Relaxed structures from a DFT study of the aqueous cleavage of the Si-O bond of SiF2-O in the ring SiF2O(SiH2O)3 (a cluster model of SiO2) by water (helped by H3PO4); 3 further explicit waters

They can include metastable forms and fragments. Learned potentials proposed many of the starting structures.

The reactants' complex (2 F, 17 H, 12 O, 1 P and 4 Si atoms, singlet), relaxed in B3LYP-D4 in a continuum of water:
36
pbc="F F F"
F 1.674 -0.825 2.228
Si 0.228 -0.467 2.801
F 0.39 -0.742 4.368
O -0.097 1.083 2.621
Si -0.872 2.31 1.837
O -2.134 1.732 0.986
Si -2.833 0.744 -0.116
O -2.629 -0.825 0.311
Si -2.284 -1.885 1.502
O -0.867 -1.475 2.237
O 3.46 1.035 -1.805
O 2.138 -1.173 -1.424
P 0.598 -0.991 -1.143
O 0.146 -2.379 -0.59
O 0.315 0.193 -0.282
O -0.169 -0.952 -2.513
O -0.342 1.373 -3.654
O 1.678 -3.601 1.105
O 1.117 2.428 -1.612
H -1.4 3.209 2.878
H 0.094 2.994 0.963
H -4.281 1.039 -0.088
H -2.276 0.965 -1.458
H -2.147 -3.234 0.938
H -3.339 -1.824 2.534
H 4.069 1.238 -1.078
H 2.672 -0.315 -1.549
H -0.258 -0.037 -2.954
H 0.744 -2.831 0.094
H 1.162 -4.165 1.704
H -1.26 1.687 -3.633
H 0.138 1.931 -2.994
H 2.732 1.7 -1.731
H 2.092 -2.938 1.683
H 0.77 1.724 -1.006
H 0.971 3.273 -1.162

The products' complex (2 F, 17 H, 12 O, 1 P and 4 Si atoms, singlet), relaxed in B3LYP-D4 in a continuum of water:
36
pbc="F F F"
F -2.559 -3.549 -0.227
Si -1.362 -2.493 -0.228
F -0.364 -3.032 -1.35
O -0.672 -2.535 1.207
Si 0.15 -1.992 2.521
O 1.382 -1.015 2.028
Si 2.721 -1.099 1.058
O 2.263 -1.385 -0.482
Si 2.204 -0.848 -2.036
O 0.952 0.196 -2.231
O -1.896 -1.026 -0.598
O -1.444 3.266 -0.067
P -0.542 2.193 0.627
O -0.171 2.913 1.962
O 0.626 1.758 -0.19
O -1.453 0.984 1.076
O 1.368 1.497 3.479
O -2.343 2.687 -2.406
O -1.617 0.072 -2.89
H -0.744 -1.189 3.367
H 0.697 -3.176 3.207
H 3.553 -2.229 1.515
H 3.407 0.2 1.172
H 1.977 -1.992 -2.936
H 3.491 -0.174 -2.326
H -1.607 0.263 0.403
H -1.873 -0.651 -1.546
H -1.8 3.024 -0.998
H 0.429 2.374 2.587
H 0.79 0.843 -1.477
H 1.403 0.625 3.038
H 0.976 1.323 4.35
H -3.31 2.75 -2.429
H -2.136 1.747 -2.633
H -0.624 0.069 -2.849
H -1.87 -0.399 -3.699

An intermediate (2 F, 17 H, 12 O, 1 P and 4 Si atoms, singlet), relaxed in B3LYP-D4 in a continuum of water:
36
pbc="F F F"
F 0.923 -0.945 2.354
Si -0.077 -0.285 1.233
F -1.218 0.01 2.479
O 0.033 1.343 0.911
Si -0.909 2.599 1.436
O -2.474 2.346 1.027
Si -3.793 1.384 1.169
O -3.541 -0.052 0.421
Si -2.757 -1.493 0.457
O -1.136 -1.252 0.421
O 3.572 0.917 -2.148
O 2.917 -1.456 -1.57
P 1.46 -1.643 -1.069
O 1.347 -3.097 -0.545
O 1.194 -0.592 0.007
O 0.458 -1.559 -2.239
O -0.714 0.619 -2.638
O 2.239 -3.436 1.823
O 1.238 2.12 -1.487
H -0.779 2.783 2.893
H -0.441 3.786 0.696
H -4.096 1.158 2.598
H -4.903 2.057 0.47
H -3.116 -2.23 -0.768
H -3.146 -2.238 1.673
H 4.286 1.239 -1.576
H 3.211 -0.485 -1.808
H -0.055 -0.654 -2.396
H 1.76 -3.274 0.383
H 1.953 -2.603 2.244
H -1.499 0.708 -2.073
H -0.063 1.28 -2.288
H 2.767 1.442 -1.895
H 3.207 -3.438 1.892
H 0.959 1.852 -0.582
H 1.194 3.088 -1.504

An intermediate (2 F, 17 H, 12 O, 1 P and 4 Si atoms, singlet), relaxed in B3LYP-D4 in a continuum of water:
36
pbc="F F F"
F -1.218 -3.012 -1.406
Si -0.433 -2.002 -0.407
F 0.805 -3.145 -0.199
O -0.727 -1.906 1.209
Si 0.199 -2.041 2.553
O 1.661 -1.313 2.276
Si 3.111 -1.644 1.55
O 3.08 -1.126 0
Si 2.248 -1.03 -1.406
O 0.619 -0.899 -1.094
O -1.843 -0.846 -0.645
O -1.459 3.552 -0.343
P -0.7 2.315 0.227
O 0.275 2.976 1.249
O 0.135 1.761 -0.997
O -1.556 1.242 0.818
O 1.504 1.481 2.939
O -2.956 2.929 -2.338
O -2.218 0.305 -2.986
H -0.463 -1.292 3.634
H 0.423 -3.458 2.898
H 3.354 -3.098 1.601
H 4.143 -0.869 2.26
H 2.521 -2.207 -2.248
H 2.628 0.227 -2.074
H -1.813 -0.037 -0.027
H -2.002 -0.485 -1.569
H -2.08 3.331 -1.13
H 0.744 2.348 1.907
H 0.25 0.774 -1.03
H 1.543 0.529 2.715
H 1.08 1.519 3.811
H -3.898 2.919 -2.103
H -2.739 2 -2.585
H -1.378 0.343 -3.473
H -2.839 -0.14 -3.587

An intermediate (2 F, 17 H, 12 O, 1 P and 4 Si atoms, singlet), relaxed in B3LYP-D4 in a continuum of water:
36
pbc="F F F"
F -0.622 -1.326 -2.292
Si -1.261 -0.435 -0.943
F -1.876 0.382 0.416
O -2.279 0.401 -1.947
Si -2.405 0.546 -3.575
O -0.966 0.977 -4.241
Si 0.605 0.566 -4.454
O 1.437 0.701 -3.046
Si 1.66 0.091 -1.544
O 0.268 0.21 -0.652
O -2.413 -0.058 3.039
O 0.735 1.445 1.622
P 1.001 0.519 2.864
O 2.288 1.065 3.551
O -0.09 0.842 3.945
O 1.057 -0.926 2.478
O -1.687 -1.891 -0.208
O -1.119 -2.213 2.276
O 4.31 1.252 1.958
H -3.356 1.642 -3.843
H -2.865 -0.722 -4.181
H 1.189 1.539 -5.395
H 0.703 -0.817 -4.963
H 2.12 -1.308 -1.619
H 2.646 0.944 -0.855
H -3.285 0.104 3.432
H -2.451 0.24 2.104
H 0.486 0.976 0.769
H 3.104 1.124 2.938
H -1.017 0.549 3.687
H -1.361 -2.153 1.282
H -1.484 -2.677 -0.738
H -0.193 -1.752 2.362
H -1.743 -1.564 2.721
H 3.97 1.251 1.047
H 4.895 0.478 2.005
